Relaxed surfaces of CaAlSiN3 (P21)

Miller indices refer to the conventional cell with roughly a = 5.7 Å, b = 5.0 Å, c = 5.6 Å, beta = 119.9°. A slab's termination, or an adsorbate's site, needn't be the most stable one. Unless it was free, the lattice is the bulk crystal's, which may come from another functional.

A (101) slab (12 Al, 12 Ca, 36 N and 12 Si atoms), relaxed in r2SCAN with the first 24 atoms held:
72
Lattice="5.0346 0 0 0 9.8442 0 0 0 30.6275" pbc="T T F"
N 1.952 2.831 13.156
N 1.828 7.005 13.271
Al 0.123 3.17 13.383
Si 0.106 6.601 13.386
Ca 4.999 9.773 13.551
N 4.967 4.958 13.894
N 2.45 9.714 13.911
Ca 2.482 4.899 14.254
Al 2.64 1.658 14.421
Si 2.623 8.071 14.419
N 4.346 7.667 14.534
N 4.47 1.996 14.648
N 1.952 7.74 15.979
N 1.828 2.069 16.094
Si 0.106 1.665 16.209
Al 0.123 8.079 16.206
Ca 4.999 4.837 16.374
N 4.967 0.022 16.717
N 2.45 4.778 16.734
Ca 2.482 9.808 17.077
Si 2.623 3.136 17.242
Al 2.64 6.566 17.244
N 4.346 2.732 17.357
N 4.47 6.905 17.471
N 2 2.911 7.502
N 1.818 7.071 7.629
Ca 0.063 0.001 7.85
Al 0.358 3.25 7.998
Si 0.33 6.608 8.149
Ca 2.645 4.928 8.38
N 4.999 5.006 8.354
N 2.431 9.773 8.429
Al 2.637 1.724 8.719
N 4.339 7.751 8.845
Si 2.591 8.137 8.761
N 4.48 2.02 8.985
N 1.935 7.73 10.333
N 1.824 2.108 10.456
Si 0.122 1.689 10.568
Al 0.134 8.135 10.596
Ca 0 4.843 10.833
N 4.974 0.053 11.074
N 2.478 4.803 11.085
Ca 2.496 0.007 11.359
Si 2.624 3.161 11.591
Al 2.641 6.58 11.595
N 4.343 2.74 11.714
N 4.466 6.942 11.821
N 1.948 2.794 18.807
N 1.826 6.996 18.913
Al 0.123 3.156 19.032
Si 0.107 6.575 19.036
Ca 5.014 9.73 19.269
N 4.995 4.933 19.542
N 2.457 9.683 19.553
Ca 2.518 4.893 19.794
Al 2.651 1.602 20.032
Si 2.639 8.048 20.059
N 4.341 7.628 20.172
N 4.453 2.006 20.294
N 1.962 7.716 21.643
N 1.822 1.985 21.783
Si 0.073 1.6 21.866
Al 0.119 8.012 21.909
Ca 0.128 4.808 22.248
N 4.949 9.808 22.199
N 2.482 4.731 22.273
Si 2.847 3.129 22.478
Al 2.876 6.486 22.629
Ca 2.58 9.735 22.778
N 4.335 2.666 22.999
N 4.518 6.825 23.125
